Relaxed structures from a DFT study of the Ta adatom on Si-terminated CuAl2-type Ta2Si(211)

They can include metastable forms and reference structures, such as a clean host or a free molecule. Learned potentials proposed many of the starting structures, and made any amorphous part.

A slab (Si24Ta49), relaxed in r2SCAN with the first 30 atoms held:
73
Lattice="8.8367 7.8737 0 -6.2795 7.8737 0 0 0 23" pbc="T T F"
Si -0.633 3.919 6.5
Si -1.874 11.793 6.5
Si 3.165 11.793 6.5
Ta -4.425 8.17 6.709
Ta 0.614 8.17 6.709
Ta 5.652 8.17 6.709
Ta 1.886 3.501 7.128
Ta -1.886 6.156 7.082
Ta 3.152 6.156 7.082
Ta 0.646 11.375 7.128
Ta 5.684 11.375 7.128
Ta 1.912 14.03 7.082
Ta -0.614 1.487 7.501
Ta -1.854 9.361 7.501
Ta 3.184 9.361 7.501
Si -4.406 5.739 7.71
Si 0.633 5.739 7.71
Si 5.672 5.739 7.71
Si -3.14 7.558 8.92
Si 1.899 7.558 8.92
Si 6.938 7.558 8.92
Ta -0.652 3.936 9.13
Ta 4.386 3.936 9.13
Ta 3.146 11.81 9.13
Ta 1.886 1.922 9.503
Ta -5.659 7.141 9.548
Ta -0.62 7.141 9.548
Ta 4.418 7.141 9.548
Ta 0.646 9.796 9.503
Ta 5.684 9.796 9.503
Ta -3.108 5.119 9.893
Ta 1.929 5.122 9.934
Ta 0.693 12.994 9.894
Si -0.632 1.495 10.119
Si -1.872 9.371 10.121
Si 3.168 9.369 10.132
Si 0.614 3.323 11.331
Si -0.637 11.214 11.332
Si 4.411 11.217 11.342
Ta -3.15 7.581 11.57
Ta 1.904 7.581 11.608
Ta 6.909 7.591 11.585
Ta -1.909 2.889 11.944
Ta -0.64 5.623 11.918
Ta 4.36 5.616 11.938
Ta 3.15 13.5 11.933
Ta 3.12 2.882 11.956
Ta 1.873 10.77 11.979
Ta 0.642 0.811 12.331
Ta -0.584 8.761 12.341
Ta 4.443 8.755 12.392
Si -3.12 5.154 12.523
Si 0.632 13.049 12.502
Si 1.883 5.165 12.617
Ta 0.567 3.185 13.942
Si -1.915 7.058 13.931
Ta -0.661 11.278 13.93
Ta 4.467 11.23 13.956
Si 1.935 14.839 13.997
Ta 6.962 9.292 14.224
Ta -4.392 6.498 14.275
Ta 5.712 6.632 14.29
Ta 0.546 6.678 14.289
Ta 3.135 6.882 14.268
Ta -3.203 9.296 14.272
Ta 1.921 9.369 14.353
Ta 1.97 12.262 14.513
Ta -1.737 4.572 14.637
Ta 2.961 4.233 14.778
Si -0.607 8.955 15.028
Si 0.642 0.847 15.06
Si 4.524 8.917 15.097
Si 0.64 4.733 15.959

A slab (Si24Ta49), relaxed in r2SCAN with the first 30 atoms held:
73
Lattice="8.8367 7.8737 0 -6.2795 7.8737 0 0 0 23" pbc="T T F"
Si -0.633 3.919 6.5
Si -1.874 11.793 6.5
Si 3.165 11.793 6.5
Ta -4.425 8.17 6.709
Ta 0.614 8.17 6.709
Ta 5.652 8.17 6.709
Ta 1.886 3.501 7.128
Ta -1.886 6.156 7.082
Ta 3.152 6.156 7.082
Ta 0.646 11.375 7.128
Ta 5.684 11.375 7.128
Ta 1.912 14.03 7.082
Ta -0.614 1.487 7.501
Ta -1.854 9.361 7.501
Ta 3.184 9.361 7.501
Si -4.406 5.739 7.71
Si 0.633 5.739 7.71
Si 5.672 5.739 7.71
Si -3.14 7.558 8.92
Si 1.899 7.558 8.92
Si 6.938 7.558 8.92
Ta -0.652 3.936 9.13
Ta 4.386 3.936 9.13
Ta 3.146 11.81 9.13
Ta 1.886 1.922 9.503
Ta -5.659 7.141 9.548
Ta -0.62 7.141 9.548
Ta 4.418 7.141 9.548
Ta 0.646 9.796 9.503
Ta 5.684 9.796 9.503
Ta -3.103 5.122 9.9
Ta 1.932 5.12 9.896
Ta 0.69 12.989 9.899
Si -0.622 1.49 10.137
Si -1.879 9.368 10.135
Si 3.163 9.37 10.126
Si 0.611 3.336 11.325
Si -0.637 11.209 11.342
Si 4.398 11.212 11.333
Ta -3.165 7.587 11.602
Ta 1.882 7.589 11.592
Ta 6.905 7.594 11.579
Ta -1.921 2.91 11.94
Ta -0.672 5.63 11.931
Ta 4.381 5.644 11.936
Ta 3.116 13.512 11.94
Ta 3.119 2.906 11.982
Ta 1.868 10.77 11.971
Ta -0.604 8.709 12.359
Ta 4.421 8.719 12.374
Ta 0.642 0.884 12.466
Si -3.171 5.156 12.522
Si 1.876 5.152 12.516
Si 0.626 13.035 12.521
Ta 0.572 3.328 13.922
Ta -0.558 11.152 13.945
Ta 4.43 11.159 13.942
Si 1.897 14.9 13.943
Si -1.878 6.96 14.047
Si 3.16 7.008 14.038
Ta 6.83 9.27 14.215
Ta -4.419 6.526 14.285
Ta 0.638 6.548 14.251
Ta 5.654 6.507 14.308
Ta -3.187 9.246 14.285
Ta 1.881 9.267 14.268
Ta 1.99 12.355 14.548
Ta -1.877 4.397 14.575
Ta 3.23 4.488 14.59
Si -0.573 8.806 15.053
Si 4.418 8.816 15.091
Ta 0.548 0.942 15.432
Si 1.961 2.922 16.136

A slab (Si24Ta49), relaxed in r2SCAN with the first 30 atoms held:
73
Lattice="8.8367 7.8737 0 -6.2795 7.8737 0 0 0 23" pbc="T T F"
Si -0.633 3.919 6.5
Si -1.874 11.793 6.5
Si 3.165 11.793 6.5
Ta -4.425 8.17 6.709
Ta 0.614 8.17 6.709
Ta 5.652 8.17 6.709
Ta 1.886 3.501 7.128
Ta -1.886 6.156 7.082
Ta 3.152 6.156 7.082
Ta 0.646 11.375 7.128
Ta 5.684 11.375 7.128
Ta 1.912 14.03 7.082
Ta -0.614 1.487 7.501
Ta -1.854 9.361 7.501
Ta 3.184 9.361 7.501
Si -4.406 5.739 7.71
Si 0.633 5.739 7.71
Si 5.672 5.739 7.71
Si -3.14 7.558 8.92
Si 1.899 7.558 8.92
Si 6.938 7.558 8.92
Ta -0.652 3.936 9.13
Ta 4.386 3.936 9.13
Ta 3.146 11.81 9.13
Ta 1.886 1.922 9.503
Ta -5.659 7.141 9.548
Ta -0.62 7.141 9.548
Ta 4.418 7.141 9.548
Ta 0.646 9.796 9.503
Ta 5.684 9.796 9.503
Ta -3.106 5.119 9.887
Ta 1.931 5.122 9.924
Ta 0.69 12.991 9.905
Si -0.626 1.502 10.126
Si -1.872 9.367 10.114
Si 3.161 9.364 10.132
Si -0.626 11.192 11.333
Si 4.401 11.221 11.33
Si 0.616 3.338 11.351
Ta -3.159 7.591 11.572
Ta 1.901 7.552 11.621
Ta 6.915 7.606 11.571
Ta -0.634 5.619 11.931
Ta 4.375 5.622 11.922
Ta 3.124 13.505 11.927
Ta -1.932 2.909 11.957
Ta 3.123 2.875 11.956
Ta 1.897 10.755 11.97
Ta -0.592 8.687 12.314
Ta 0.647 0.869 12.368
Ta 4.43 8.759 12.386
Si -3.159 5.177 12.485
Si 0.624 13.037 12.536
Si 1.931 5.149 12.61
Ta -0.557 11.074 13.948
Ta 4.376 11.281 13.924
Ta 0.624 3.299 13.972
Si -1.923 6.969 13.96
Si 1.925 14.897 13.967
Ta -4.431 6.505 14.268
Ta 0.561 6.484 14.316
Ta 5.708 6.729 14.284
Ta 3.129 6.903 14.309
Ta -3.177 9.258 14.26
Ta 1.907 9.319 14.296
Ta 7.006 9.359 14.284
Ta -1.868 4.418 14.527
Ta 3.316 4.247 14.667
Ta 1.794 12.402 14.705
Si -0.598 8.731 15.027
Si 0.668 0.932 15.083
Si 4.51 8.983 15.079
Si -0.631 12.629 15.947

A slab (Si24Ta49), relaxed in r2SCAN with the first 30 atoms held:
73
Lattice="8.8367 7.8737 0 -6.2795 7.8737 0 0 0 23" pbc="T T F"
Si -0.633 3.919 6.5
Si -1.874 11.793 6.5
Si 3.165 11.793 6.5
Ta -4.425 8.17 6.709
Ta 0.614 8.17 6.709
Ta 5.652 8.17 6.709
Ta 1.886 3.501 7.128
Ta -1.886 6.156 7.082
Ta 3.152 6.156 7.082
Ta 0.646 11.375 7.128
Ta 5.684 11.375 7.128
Ta 1.912 14.03 7.082
Ta -0.614 1.487 7.501
Ta -1.854 9.361 7.501
Ta 3.184 9.361 7.501
Si -4.406 5.739 7.71
Si 0.633 5.739 7.71
Si 5.672 5.739 7.71
Si -3.14 7.558 8.92
Si 1.899 7.558 8.92
Si 6.938 7.558 8.92
Ta -0.652 3.936 9.13
Ta 4.386 3.936 9.13
Ta 3.146 11.81 9.13
Ta 1.886 1.922 9.503
Ta -5.659 7.141 9.548
Ta -0.62 7.141 9.548
Ta 4.418 7.141 9.548
Ta 0.646 9.796 9.503
Ta 5.684 9.796 9.503
Ta -3.107 5.115 9.885
Ta 1.927 5.113 9.918
Ta 0.697 13 9.901
Si -0.635 1.493 10.134
Si -1.872 9.383 10.113
Si 3.167 9.366 10.133
Si -0.64 11.25 11.328
Si 4.405 11.201 11.339
Si 0.619 3.298 11.354
Ta -3.2 7.621 11.514
Ta 1.885 7.576 11.594
Ta 6.918 7.593 11.606
Ta -0.628 5.555 11.869
Ta -1.925 2.882 11.985
Ta 3.12 2.866 11.991
Ta 4.331 5.639 11.961
Ta 1.878 10.797 11.951
Ta 3.134 13.507 11.963
Ta -0.561 8.812 12.317
Ta 0.618 0.834 12.382
Ta 4.415 8.701 12.389
Si -3.155 5.162 12.471
Si 0.62 13.044 12.517
Si 1.854 5.158 12.562
Si -1.87 7.028 13.606
Ta -0.606 11.172 13.936
Ta 4.458 11.207 13.947
Ta 0.681 3.275 13.982
Si 3.115 6.972 14.099
Si 1.944 14.843 14.072
Ta 1.873 9.27 14.202
Ta 5.662 6.566 14.267
Ta 6.926 9.26 14.266
Ta -4.291 6.488 14.366
Ta 0.512 6.505 14.417
Ta -3.098 9.236 14.376
Ta 1.982 12.284 14.515
Ta 3.211 4.414 14.551
Ta -1.795 4.609 14.56
Si 0.673 0.923 15.07
Si -0.566 8.838 15.078
Si 4.445 8.849 15.066
Ta -2.063 6.906 16.037

A slab (Si24Ta49), relaxed in r2SCAN with the first 30 atoms held:
73
Lattice="8.8367 7.8737 0 -6.2795 7.8737 0 0 0 23" pbc="T T F"
Si -0.633 3.919 6.5
Si -1.874 11.793 6.5
Si 3.165 11.793 6.5
Ta -4.425 8.17 6.709
Ta 0.614 8.17 6.709
Ta 5.652 8.17 6.709
Ta 1.886 3.501 7.128
Ta -1.886 6.156 7.082
Ta 3.152 6.156 7.082
Ta 0.646 11.375 7.128
Ta 5.684 11.375 7.128
Ta 1.912 14.03 7.082
Ta -0.614 1.487 7.501
Ta -1.854 9.361 7.501
Ta 3.184 9.361 7.501
Si -4.406 5.739 7.71
Si 0.633 5.739 7.71
Si 5.672 5.739 7.71
Si -3.14 7.558 8.92
Si 1.899 7.558 8.92
Si 6.938 7.558 8.92
Ta -0.652 3.936 9.13
Ta 4.386 3.936 9.13
Ta 3.146 11.81 9.13
Ta 1.886 1.922 9.503
Ta -5.659 7.141 9.548
Ta -0.62 7.141 9.548
Ta 4.418 7.141 9.548
Ta 0.646 9.796 9.503
Ta 5.684 9.796 9.503
Ta -3.108 5.112 9.893
Ta 1.93 5.12 9.9
Ta 0.686 12.986 9.899
Si -0.628 1.498 10.126
Si -1.87 9.371 10.133
Si 3.165 9.365 10.131
Si 0.609 3.334 11.337
Si -0.641 11.204 11.335
Si 4.404 11.202 11.339
Ta -3.169 7.597 11.569
Ta 1.878 7.574 11.594
Ta 6.919 7.611 11.59
Ta -0.681 5.634 11.946
Ta 4.359 5.645 11.918
Ta 3.127 13.499 11.937
Ta -1.925 2.89 11.967
Ta 3.122 2.878 11.987
Ta 1.875 10.773 11.96
Ta 0.635 0.842 12.368
Ta -0.596 8.724 12.376
Ta 4.423 8.709 12.384
Si 1.863 5.142 12.538
Si -3.173 5.16 12.503
Si 0.638 13.062 12.494
Ta 0.582 3.285 13.947
Ta -0.56 11.238 13.931
Si -1.93 7.042 14.002
Ta 4.455 11.164 13.95
Si 1.901 14.858 14.04
Si 3.14 6.992 14.055
Ta -4.425 6.525 14.258
Ta 5.651 6.506 14.284
Ta 0.6 6.553 14.264
Ta 1.917 9.29 14.25
Ta 6.893 9.257 14.256
Ta -3.173 9.375 14.425
Ta -1.831 4.493 14.535
Ta 1.965 12.326 14.537
Ta 3.209 4.438 14.601
Si 0.631 0.933 15.069
Si -0.57 8.805 15.111
Si 4.452 8.814 15.083
Ta -1.556 10.806 16.265

A slab (Si24Ta49), relaxed in r2SCAN with the first 30 atoms held:
73
Lattice="8.8367 7.8737 0 -6.2795 7.8737 0 0 0 23" pbc="T T F"
Si -0.633 3.919 6.5
Si -1.874 11.793 6.5
Si 3.165 11.793 6.5
Ta -4.425 8.17 6.709
Ta 0.614 8.17 6.709
Ta 5.652 8.17 6.709
Ta 1.886 3.501 7.128
Ta -1.886 6.156 7.082
Ta 3.152 6.156 7.082
Ta 0.646 11.375 7.128
Ta 5.684 11.375 7.128
Ta 1.912 14.03 7.082
Ta -0.614 1.487 7.501
Ta -1.854 9.361 7.501
Ta 3.184 9.361 7.501
Si -4.406 5.739 7.71
Si 0.633 5.739 7.71
Si 5.672 5.739 7.71
Si -3.14 7.558 8.92
Si 1.899 7.558 8.92
Si 6.938 7.558 8.92
Ta -0.652 3.936 9.13
Ta 4.386 3.936 9.13
Ta 3.146 11.81 9.13
Ta 1.886 1.922 9.503
Ta -5.659 7.141 9.548
Ta -0.62 7.141 9.548
Ta 4.418 7.141 9.548
Ta 0.646 9.796 9.503
Ta 5.684 9.796 9.503
Ta -3.105 5.116 9.9
Ta 1.93 5.114 9.889
Ta 0.689 12.989 9.901
Si -0.63 1.494 10.129
Si -1.875 9.372 10.132
Si 3.167 9.368 10.127
Si 0.601 3.32 11.307
Si -0.643 11.213 11.347
Si 4.397 11.211 11.338
Ta -3.157 7.596 11.589
Ta 1.877 7.598 11.593
Ta 6.915 7.595 11.593
Ta -0.681 5.641 11.945
Ta 4.374 5.631 11.931
Ta 3.118 13.501 11.942
Ta -1.936 2.887 11.96
Ta 3.111 2.875 11.986
Ta 1.868 10.765 11.962
Ta 0.634 0.834 12.374
Ta -0.597 8.744 12.363
Ta 4.43 8.724 12.38
Si -3.168 5.159 12.517
Si 1.879 5.165 12.487
Si 0.627 13.039 12.513
Ta 0.564 3.362 13.867
Si -1.888 7.046 14.031
Ta -0.553 11.181 13.964
Ta 4.465 11.168 13.953
Si 1.905 14.863 14.043
Si 3.151 7.001 14.052
Ta -4.401 6.574 14.234
Ta 0.629 6.497 14.295
Ta 5.664 6.549 14.269
Ta 1.901 9.286 14.273
Ta 6.881 9.27 14.265
Ta -3.144 9.411 14.444
Ta 1.984 12.313 14.522
Ta 3.157 4.448 14.591
Ta -1.82 4.501 14.568
Si 0.648 0.935 15.096
Si -0.541 8.821 15.071
Si 4.447 8.825 15.086
Ta 1.473 3.061 16.223

A slab (Si24Ta49), relaxed in r2SCAN with the first 30 atoms held:
73
Lattice="8.8367 7.8737 0 -6.2795 7.8737 0 0 0 23" pbc="T T F"
Si -0.633 3.919 6.5
Si -1.874 11.793 6.5
Si 3.165 11.793 6.5
Ta -4.425 8.17 6.709
Ta 0.614 8.17 6.709
Ta 5.652 8.17 6.709
Ta 1.886 3.501 7.128
Ta -1.886 6.156 7.082
Ta 3.152 6.156 7.082
Ta 0.646 11.375 7.128
Ta 5.684 11.375 7.128
Ta 1.912 14.03 7.082
Ta -0.614 1.487 7.501
Ta -1.854 9.361 7.501
Ta 3.184 9.361 7.501
Si -4.406 5.739 7.71
Si 0.633 5.739 7.71
Si 5.672 5.739 7.71
Si -3.14 7.558 8.92
Si 1.899 7.558 8.92
Si 6.938 7.558 8.92
Ta -0.652 3.936 9.13
Ta 4.386 3.936 9.13
Ta 3.146 11.81 9.13
Ta 1.886 1.922 9.503
Ta -5.659 7.141 9.548
Ta -0.62 7.141 9.548
Ta 4.418 7.141 9.548
Ta 0.646 9.796 9.503
Ta 5.684 9.796 9.503
Ta -3.103 5.121 9.89
Ta 1.93 5.119 9.903
Ta 0.693 12.989 9.891
Si -0.626 1.489 10.148
Si -1.875 9.368 10.124
Si 3.167 9.369 10.125
Si 0.609 3.333 11.34
Si -0.634 11.21 11.331
Si 4.407 11.21 11.332
Ta -3.166 7.586 11.581
Ta 1.885 7.588 11.592
Ta 6.917 7.587 11.602
Ta -0.661 5.637 11.914
Ta 4.367 5.632 11.936
Ta 3.112 13.517 11.945
Ta -1.915 2.91 11.974
Ta 3.117 2.897 11.954
Ta 1.873 10.769 11.964
Ta -0.598 8.725 12.353
Ta 4.424 8.709 12.366
Ta 0.629 0.874 12.483
Si -3.171 5.144 12.511
Si 1.877 5.154 12.52
Si 0.626 13.028 12.508
Ta -0.603 11.178 13.934
Ta 4.412 11.152 13.937
Ta 0.629 3.316 13.961
Si -1.877 7.017 14.001
Si 3.148 6.969 14.046
Si 1.908 14.895 14.036
Ta 0.617 6.551 14.244
Ta -3.163 9.276 14.242
Ta -4.393 6.542 14.261
Ta 5.654 6.498 14.281
Ta 6.842 9.245 14.275
Ta 1.864 9.26 14.254
Ta 1.985 12.328 14.53
Ta 3.213 4.417 14.557
Ta -1.863 4.513 14.622
Si -0.586 8.831 15.06
Si 4.403 8.79 15.07
Ta 0.662 0.937 15.467
Si -0.816 2.836 16.163

A slab (Si24Ta49), relaxed in r2SCAN with the first 30 atoms held:
73
Lattice="8.8367 7.8737 0 -6.2795 7.8737 0 0 0 23" pbc="T T F"
Si -0.633 3.919 6.5
Si -1.874 11.793 6.5
Si 3.165 11.793 6.5
Ta -4.425 8.17 6.709
Ta 0.614 8.17 6.709
Ta 5.652 8.17 6.709
Ta 1.886 3.501 7.128
Ta -1.886 6.156 7.082
Ta 3.152 6.156 7.082
Ta 0.646 11.375 7.128
Ta 5.684 11.375 7.128
Ta 1.912 14.03 7.082
Ta -0.614 1.487 7.501
Ta -1.854 9.361 7.501
Ta 3.184 9.361 7.501
Si -4.406 5.739 7.71
Si 0.633 5.739 7.71
Si 5.672 5.739 7.71
Si -3.14 7.558 8.92
Si 1.899 7.558 8.92
Si 6.938 7.558 8.92
Ta -0.652 3.936 9.13
Ta 4.386 3.936 9.13
Ta 3.146 11.81 9.13
Ta 1.886 1.922 9.503
Ta -5.659 7.141 9.548
Ta -0.62 7.141 9.548
Ta 4.418 7.141 9.548
Ta 0.646 9.796 9.503
Ta 5.684 9.796 9.503
Ta -3.112 5.113 9.918
Ta 1.94 5.125 9.891
Ta 0.683 12.983 9.892
Si -0.624 1.5 10.126
Si -1.876 9.363 10.137
Si 3.166 9.37 10.136
Si 0.603 3.363 11.306
Si -0.637 11.196 11.342
Si 4.407 11.188 11.354
Ta 6.885 7.611 11.535
Ta -3.16 7.572 11.597
Ta 1.886 7.595 11.598
Ta -0.679 5.635 11.93
Ta 4.402 5.634 11.948
Ta 3.161 13.469 11.914
Ta -1.919 2.893 11.971
Ta 3.103 2.922 11.952
Ta 1.87 10.765 11.987
Ta 0.674 0.955 12.414
Ta -0.619 8.691 12.385
Ta 4.423 8.708 12.397
Si 1.899 5.189 12.5
Si 0.636 13.034 12.498
Si -3.169 5.158 12.568
Si 1.915 14.932 13.686
Ta 0.592 3.415 13.875
Ta -0.604 11.178 13.948
Ta 4.434 11.148 13.972
Si -1.923 6.923 14.081
Si 3.175 6.941 14.06
Ta -3.152 9.244 14.219
Ta 0.627 6.543 14.255
Ta 1.869 9.236 14.261
Ta -4.532 6.506 14.401
Ta 5.72 6.469 14.363
Ta 6.883 9.218 14.357
Ta -1.869 4.322 14.588
Ta 3.169 4.362 14.551
Ta 1.948 12.403 14.582
Si -0.59 8.816 15.07
Si 4.415 8.785 15.094
Ta 0.642 1.101 15.348
Si 1.855 14.653 15.968

A slab (Si24Ta49), relaxed in r2SCAN with the first 30 atoms held:
73
Lattice="8.8367 7.8737 0 -6.2795 7.8737 0 0 0 23" pbc="T T F"
Si -0.633 3.919 6.5
Si -1.874 11.793 6.5
Si 3.165 11.793 6.5
Ta -4.425 8.17 6.709
Ta 0.614 8.17 6.709
Ta 5.652 8.17 6.709
Ta 1.886 3.501 7.128
Ta -1.886 6.156 7.082
Ta 3.152 6.156 7.082
Ta 0.646 11.375 7.128
Ta 5.684 11.375 7.128
Ta 1.912 14.03 7.082
Ta -0.614 1.487 7.501
Ta -1.854 9.361 7.501
Ta 3.184 9.361 7.501
Si -4.406 5.739 7.71
Si 0.633 5.739 7.71
Si 5.672 5.739 7.71
Si -3.14 7.558 8.92
Si 1.899 7.558 8.92
Si 6.938 7.558 8.92
Ta -0.652 3.936 9.13
Ta 4.386 3.936 9.13
Ta 3.146 11.81 9.13
Ta 1.886 1.922 9.503
Ta -5.659 7.141 9.548
Ta -0.62 7.141 9.548
Ta 4.418 7.141 9.548
Ta 0.646 9.796 9.503
Ta 5.684 9.796 9.503
Ta -3.105 5.122 9.908
Ta 1.933 5.124 9.913
Ta 0.691 13 9.884
Si -0.63 1.503 10.127
Si -1.871 9.36 10.132
Si 3.164 9.371 10.132
Si 0.603 3.346 11.348
Si -0.633 11.194 11.264
Si 4.399 11.214 11.345
Ta -3.165 7.592 11.611
Ta 1.898 7.58 11.609
Ta 6.914 7.613 11.579
Ta 4.378 5.63 11.932
Ta 3.138 13.504 11.938
Ta -1.928 2.908 11.975
Ta 3.112 2.892 11.952
Ta -0.663 5.65 11.968
Ta 1.88 10.765 11.971
Ta 0.625 0.858 12.379
Ta -0.608 8.662 12.394
Ta 4.439 8.745 12.369
Si -3.169 5.167 12.524
Si 0.641 13.06 12.493
Si 1.891 5.149 12.572
Ta -0.638 11.164 13.752
Ta 0.638 3.3 13.968
Si 3.178 7.018 14.013
Ta 4.41 11.198 13.959
Si 1.894 14.873 14.026
Si -1.894 6.995 14.128
Ta -4.429 6.534 14.276
Ta 0.635 6.585 14.289
Ta -3.207 9.276 14.256
Ta 1.894 9.287 14.282
Ta 6.921 9.275 14.259
Ta -1.84 4.407 14.533
Ta 5.678 6.369 14.452
Ta 3.33 4.497 14.635
Ta 1.789 12.358 14.667
Si 0.633 0.944 15.076
Si 4.486 8.822 15.063
Si -0.607 8.911 15.137
Ta -0.576 11.745 16.152

A slab (Si24Ta49), relaxed in r2SCAN with the first 30 atoms held:
73
Lattice="8.8367 7.8737 0 -6.2795 7.8737 0 0 0 23" pbc="T T F"
Si -0.633 3.919 6.5
Si -1.874 11.793 6.5
Si 3.165 11.793 6.5
Ta -4.425 8.17 6.709
Ta 0.614 8.17 6.709
Ta 5.652 8.17 6.709
Ta 1.886 3.501 7.128
Ta -1.886 6.156 7.082
Ta 3.152 6.156 7.082
Ta 0.646 11.375 7.128
Ta 5.684 11.375 7.128
Ta 1.912 14.03 7.082
Ta -0.614 1.487 7.501
Ta -1.854 9.361 7.501
Ta 3.184 9.361 7.501
Si -4.406 5.739 7.71
Si 0.633 5.739 7.71
Si 5.672 5.739 7.71
Si -3.14 7.558 8.92
Si 1.899 7.558 8.92
Si 6.938 7.558 8.92
Ta -0.652 3.936 9.13
Ta 4.386 3.936 9.13
Ta 3.146 11.81 9.13
Ta 1.886 1.922 9.503
Ta -5.659 7.141 9.548
Ta -0.62 7.141 9.548
Ta 4.418 7.141 9.548
Ta 0.646 9.796 9.503
Ta 5.684 9.796 9.503
Ta -3.105 5.124 9.913
Ta 1.932 5.126 9.884
Ta 0.693 12.996 9.908
Si -0.63 1.486 10.132
Si -1.875 9.371 10.132
Si 3.168 9.377 10.127
Si 0.608 3.32 11.264
Si -0.64 11.214 11.344
Si 4.401 11.22 11.348
Ta -3.14 7.581 11.609
Ta 1.875 7.613 11.579
Ta 6.912 7.592 11.61
Ta -0.661 5.63 11.932
Ta 4.379 5.63 11.938
Ta -1.927 2.892 11.952
Ta 3.121 2.891 11.971
Ta 1.87 10.781 11.975
Ta 3.135 13.523 11.968
Ta 0.633 0.788 12.393
Ta -0.599 8.745 12.369
Ta 4.422 8.732 12.379
Si 1.881 5.186 12.493
Si 0.629 13.041 12.524
Si -3.147 5.149 12.571
Ta 0.603 3.29 13.753
Si -1.861 7.018 14.013
Si 3.135 6.999 14.026
Ta -0.629 11.199 13.959
Ta 4.437 11.174 13.968
Si 1.904 14.868 14.127
Ta 5.648 6.534 14.276
Ta -4.404 6.585 14.288
Ta -3.145 9.288 14.283
Ta 1.883 9.274 14.259
Ta 6.87 9.276 14.255
Ta 0.639 6.37 14.452
Ta 1.958 12.28 14.533
Ta -1.708 4.498 14.635
Ta 3.029 4.485 14.668
Si 0.633 1.036 15.136
Si -0.553 8.823 15.063
Si 4.431 8.818 15.076
Ta 0.666 3.874 16.153

A slab (Si24Ta49), relaxed in r2SCAN with the first 30 atoms held:
73
Lattice="8.8367 7.8737 0 -6.2795 7.8737 0 0 0 23" pbc="T T F"
Si -0.633 3.919 6.5
Si -1.874 11.793 6.5
Si 3.165 11.793 6.5
Ta -4.425 8.17 6.709
Ta 0.614 8.17 6.709
Ta 5.652 8.17 6.709
Ta 1.886 3.501 7.128
Ta -1.886 6.156 7.082
Ta 3.152 6.156 7.082
Ta 0.646 11.375 7.128
Ta 5.684 11.375 7.128
Ta 1.912 14.03 7.082
Ta -0.614 1.487 7.501
Ta -1.854 9.361 7.501
Ta 3.184 9.361 7.501
Si -4.406 5.739 7.71
Si 0.633 5.739 7.71
Si 5.672 5.739 7.71
Si -3.14 7.558 8.92
Si 1.899 7.558 8.92
Si 6.938 7.558 8.92
Ta -0.652 3.936 9.13
Ta 4.386 3.936 9.13
Ta 3.146 11.81 9.13
Ta 1.886 1.922 9.503
Ta -5.659 7.141 9.548
Ta -0.62 7.141 9.548
Ta 4.418 7.141 9.548
Ta 0.646 9.796 9.503
Ta 5.684 9.796 9.503
Ta -3.105 5.116 9.9
Ta 1.93 5.115 9.889
Ta 0.689 12.989 9.901
Si -0.63 1.494 10.129
Si -1.875 9.371 10.132
Si 3.167 9.368 10.127
Si 0.601 3.32 11.307
Si -0.643 11.213 11.347
Si 4.397 11.211 11.338
Ta -3.157 7.596 11.589
Ta 1.877 7.598 11.593
Ta 6.915 7.595 11.593
Ta -0.681 5.641 11.945
Ta 4.375 5.631 11.931
Ta 3.118 13.501 11.942
Ta -1.936 2.887 11.96
Ta 3.111 2.875 11.986
Ta 1.868 10.765 11.962
Ta 0.635 0.835 12.375
Ta -0.597 8.744 12.363
Ta 4.43 8.724 12.38
Si -3.168 5.159 12.517
Si 1.879 5.165 12.487
Si 0.627 13.039 12.513
Ta 0.563 3.363 13.866
Si -1.888 7.047 14.031
Ta -0.552 11.181 13.964
Ta 4.465 11.168 13.953
Si 1.906 14.863 14.043
Si 3.151 7.001 14.052
Ta -4.401 6.575 14.234
Ta 0.629 6.496 14.296
Ta 5.664 6.549 14.269
Ta 1.901 9.287 14.273
Ta 6.881 9.27 14.265
Ta -3.143 9.411 14.444
Ta 1.984 12.313 14.522
Ta 3.157 4.448 14.59
Ta -1.82 4.502 14.569
Si 0.648 0.935 15.096
Si -0.541 8.821 15.071
Si 4.446 8.825 15.086
Ta 1.472 3.062 16.222
